Relaxed structures: I-42d CuGaSe2(110) on Fd-3m MgSc2S4(110)

2 cells of CuGaSe2(110) on 1 of MgSc2S4(110), with [1-10] along [1-10]; the film is strained by −3.7% and −5.0% in the plane and +3.6% along its normal. The learned potential PET-MAD placed the film on the substrate, for up to three pairs of terminations. DFT then relaxed up to 6 Å on each side of the interface, with the rest of the substrate held and the rest of the film rigid, and the same atoms of each slab alone.

The interface (24 Cu, 24 Ga, 10 Mg, 40 S, 20 Sc and 48 Se atoms), relaxed in r2SCAN+rVV10:
166
Lattice="7.5195 0 0 0 10.6342 0 0 0 57.6" pbc="T T F"
S 3.776 6.367 6.844
S 3.757 1.553 7.18
Sc 3.76 4.106 7.364
Mg 3.76 7.926 8.674
S 1.801 9.395 8.92
S 5.714 9.401 8.925
Sc 2.06 1.17 9.022
Sc 5.458 1.175 9.022
S 1.918 3.827 8.976
S 5.599 3.829 8.981
Mg -0.001 5.178 9.248
S 0.001 1.29 10.574
Sc 0 9.346 10.687
S 3.757 1.477 10.794
Sc 3.76 4.069 10.873
S 3.759 6.582 10.896
S 7.518 6.778 10.934
Mg 3.76 0 12.684
Mg 0 2.659 12.684
S 1.991 4.066 12.684
S 5.529 4.066 12.684
Sc 1.88 6.646 12.684
Sc 5.64 6.646 12.684
S 1.769 9.226 12.684
S 5.751 9.226 12.684
S 3.76 6.568 14.453
S 0 6.725 14.453
Sc 3.76 3.988 14.564
Sc 0 9.305 14.564
S 0 1.251 14.675
S 3.76 1.408 14.675
Sc 1.88 1.329 16.444
Sc 5.64 1.329 16.444
S 1.991 3.909 16.444
S 5.529 3.909 16.444
Mg 0 5.317 16.444
Mg 3.76 7.976 16.444
S 1.769 9.383 16.444
S 5.751 9.383 16.444
S 0 1.251 18.213
S 3.76 1.408 18.213
Sc 3.76 3.988 18.324
Sc 0 9.305 18.324
S 3.76 6.568 18.434
S 0 6.725 18.434
Mg 3.76 10.518 20.109
Mg 0.004 2.628 20.223
S 1.985 4.08 20.194
S 5.544 4.079 20.192
Sc 1.887 6.679 20.198
Sc 5.637 6.675 20.196
S 1.731 9.222 20.203
S 5.785 9.219 20.217
S 3.799 1.433 22.013
Sc 3.768 4.053 22.021
S 3.767 6.585 21.984
S 7.519 6.738 21.975
Sc 0 9.317 22.218
S 7.512 1.272 22.28
Mg 0.025 5.125 23.699
Sc 2.077 1.179 23.771
Sc 5.474 1.202 23.816
S 1.95 3.757 23.864
S 5.548 3.836 23.933
S 1.821 9.418 23.888
Mg 3.818 8.077 24.02
S 5.812 9.431 24.054
S 3.755 1.402 25.671
Sc 3.72 3.93 25.67
S 3.255 6.458 25.755
Se 1.809 9.449 27.389
Cu 3.642 0.265 27.683
Se 5.399 4.301 27.717
Se 5.529 9.435 27.738
Se 1.729 4.217 27.755
Ga 3.583 5.868 27.911
Cu 7.321 5.397 28.303
Ga 0.043 10.428 28.425
Cu 1.611 8.675 29.612
Se 3.65 1.555 29.75
Ga 1.756 2.97 29.808
Cu 5.398 3.143 29.77
Se 7.278 1.671 29.859
Se 7.361 7.037 29.919
Se 3.389 7.068 29.941
Ga 5.365 8.378 29.855
Ga 3.586 0.401 31.869
Cu 7.338 0.452 31.885
Se 1.743 4.256 31.866
Se 5.438 4.296 31.856
Cu 3.576 5.73 31.892
Ga 7.367 5.688 31.9
Se 1.669 9.631 31.862
Se 5.491 9.628 31.913
Se 3.547 1.643 33.936
Se 7.364 1.644 33.923
Ga 5.455 3.045 33.93
Cu 1.695 3.089 33.926
Se 3.604 6.961 33.923
Se 7.307 6.96 33.936
Ga 1.696 8.362 33.93
Cu 5.455 8.406 33.926
Cu 3.578 0.431 35.978
Ga 7.335 0.386 35.978
Se 1.668 4.3 35.971
Se 5.485 4.304 35.984
Ga 3.576 5.703 35.978
Cu 7.338 5.748 35.978
Se 1.725 9.621 35.984
Se 5.428 9.617 35.971
Se 3.604 1.644 38.02
Se 7.307 1.643 38.033
Ga 1.696 3.045 38.027
Cu 5.455 3.089 38.023
Se 3.547 6.96 38.033
Se 7.364 6.961 38.02
Cu 1.695 8.406 38.023
Ga 5.455 8.362 38.027
Ga 3.576 0.386 40.076
Cu 7.338 0.431 40.075
Se 1.725 4.304 40.081
Se 5.428 4.3 40.068
Cu 3.578 5.748 40.075
Ga 7.335 5.703 40.076
Se 1.668 9.617 40.068
Se 5.485 9.621 40.081
Se 3.547 1.643 42.13
Se 7.364 1.644 42.117
Ga 5.455 3.045 42.124
Cu 1.695 3.089 42.12
Se 3.604 6.961 42.117
Se 7.307 6.96 42.13
Ga 1.696 8.362 42.124
Cu 5.455 8.406 42.12
Cu 3.578 0.431 44.172
Ga 7.335 0.386 44.173
Se 1.668 4.3 44.165
Se 5.485 4.304 44.178
Ga 3.576 5.703 44.173
Cu 7.338 5.748 44.172
Se 1.725 9.621 44.178
Se 5.428 9.617 44.165
Se 3.6 1.61 46.214
Ga 1.72 3.043 46.199
Cu 5.46 3.064 46.187
Se 7.36 6.927 46.214
Cu 1.7 8.382 46.187
Ga 5.48 8.36 46.199
Se 7.331 1.628 46.271
Se 3.571 6.945 46.271
Se 5.313 4.299 48.215
Se 1.771 4.364 48.196
Se 1.553 9.616 48.215
Se 5.531 9.681 48.196
Ga 3.512 0.311 48.264
Ga 7.272 5.628 48.264
Cu 7.318 0.686 48.552
Cu 3.558 6.003 48.552
Cu 1.617 2.6 49.67
Cu 5.377 7.917 49.67
Ga 5.594 2.508 49.752
Ga 1.834 7.825 49.752
Se 3.567 1.463 50.355
Se 7.327 6.78 50.355
Se 7.404 1.572 50.772
Se 3.645 6.889 50.772

The strained slab of I-42d CuGaSe2(110) alone (24 Cu, 24 Ga and 48 Se atoms), relaxed in r2SCAN+rVV10:
96
Lattice="7.5195 0 0 0 10.6342 0 0 0 38.4" pbc="T T F"
Se 5.531 4.237 7.462
Se 1.772 9.553 7.462
Se 1.69 4.143 7.886
Se 5.45 9.46 7.886
Ga 3.727 5.173 8.499
Ga 7.488 10.489 8.5
Cu 7.252 5.253 8.58
Cu 3.492 10.57 8.58
Cu 5.438 3.342 9.674
Cu 1.678 8.659 9.674
Se 7.185 1.648 10.038
Se 3.655 1.708 10.045
Ga 1.632 2.981 9.977
Se 3.426 6.965 10.038
Se 7.415 7.025 10.045
Ga 5.392 8.298 9.978
Ga 3.603 0.387 12.05
Se 1.724 4.265 12.036
Se 5.455 4.282 11.972
Ga 7.363 5.704 12.05
Se 1.695 9.6 11.972
Se 5.484 9.583 12.036
Cu 7.343 0.398 12.059
Cu 3.583 5.714 12.059
Se 3.55 1.641 14.086
Se 7.367 1.642 14.073
Ga 5.458 3.043 14.08
Cu 1.698 3.087 14.077
Se 3.607 6.959 14.073
Se 7.31 6.958 14.086
Ga 1.699 8.36 14.08
Cu 5.458 8.404 14.077
Cu 3.581 0.429 16.128
Ga 7.338 0.384 16.129
Se 1.671 4.298 16.122
Se 5.488 4.302 16.135
Ga 3.579 5.701 16.129
Cu 7.341 5.746 16.128
Se 1.728 9.619 16.135
Se 5.431 9.615 16.122
Se 3.607 1.642 18.17
Se 7.31 1.641 18.183
Ga 1.699 3.043 18.177
Cu 5.458 3.087 18.174
Se 3.55 6.958 18.183
Se 7.367 6.959 18.17
Cu 1.698 8.404 18.174
Ga 5.458 8.36 18.177
Ga 3.579 0.384 20.226
Cu 7.341 0.429 20.226
Se 1.728 4.302 20.232
Se 5.431 4.298 20.219
Cu 3.581 5.746 20.226
Ga 7.338 5.701 20.226
Se 1.671 9.615 20.219
Se 5.488 9.619 20.232
Se 3.55 1.641 22.28
Se 7.367 1.642 22.267
Ga 5.458 3.043 22.274
Cu 1.698 3.087 22.271
Se 3.607 6.959 22.267
Se 7.31 6.958 22.28
Ga 1.699 8.36 22.274
Cu 5.458 8.404 22.271
Cu 3.581 0.429 24.323
Ga 7.338 0.384 24.323
Se 1.671 4.298 24.316
Se 5.488 4.302 24.329
Ga 3.579 5.701 24.323
Cu 7.341 5.746 24.323
Se 1.728 9.619 24.329
Se 5.431 9.615 24.316
Ga 1.723 3.041 26.349
Cu 5.463 3.063 26.337
Cu 1.703 8.38 26.337
Ga 5.483 8.358 26.349
Se 3.603 1.608 26.364
Se 7.334 1.626 26.422
Se 3.574 6.943 26.422
Se 7.363 6.925 26.364
Se 1.774 4.362 28.347
Se 5.534 9.679 28.347
Ga 3.515 0.309 28.415
Se 5.316 4.297 28.366
Ga 7.275 5.626 28.415
Se 1.556 9.614 28.366
Cu 7.321 0.684 28.703
Cu 3.561 6.001 28.703
Cu 1.62 2.598 29.82
Cu 5.38 7.916 29.82
Ga 5.597 2.506 29.902
Ga 1.837 7.823 29.902
Se 3.57 1.461 30.506
Se 7.33 6.778 30.506
Se 7.407 1.57 30.923
Se 3.648 6.887 30.923
